Relaxed structures: Fm-3m CaF2(110) on F-43m AlAs(110)

1 cell of CaF2(110) on 1 of AlAs(110), with [1-10] along [1-10]; the film is strained by +4.4% and +4.4% in the plane and −3.9% along its normal. The learned potential PET-MAD placed the film on the substrate, for up to three pairs of terminations. DFT then relaxed up to 6 Å on each side of the interface, with the rest of the substrate held and the rest of the film rigid, and the same atoms of each slab alone.

The strained slab of Fm-3m CaF2(110) alone (10 Ca and 20 F atoms), relaxed in r2SCAN+rVV10:
30
Lattice="4.0073 0 0 0 5.6672 0 0 0 30.24" pbc="T T F"
F 0 0.64 6.825
F 0 3.233 6.826
Ca 2.003 1.937 6.987
Ca 4.007 4.77 8.57
F 2.004 0.486 8.684
F 2.004 3.388 8.684
F 4.007 0.544 10.499
Ca 2.003 1.936 10.538
F 0 3.329 10.499
F 2.003 0.492 12.353
F 2.003 3.38 12.353
Ca 4.006 4.769 12.353
F 4.007 0.546 14.197
Ca 2.002 1.936 14.198
F 4.006 3.326 14.198
F 2.003 0.492 16.043
F 2.003 3.38 16.042
Ca 4.006 4.769 16.042
F 4.007 0.546 17.887
Ca 2.002 1.936 17.887
F 4.006 3.326 17.887
F 2.005 0.496 19.742
F 2.006 3.377 19.742
Ca 4.006 4.77 19.699
F 4.006 0.555 21.553
F 4.005 3.32 21.555
Ca 2.001 1.937 21.676
Ca 0.001 4.77 23.253
F 2.006 0.4 23.43
F 2.006 3.474 23.436
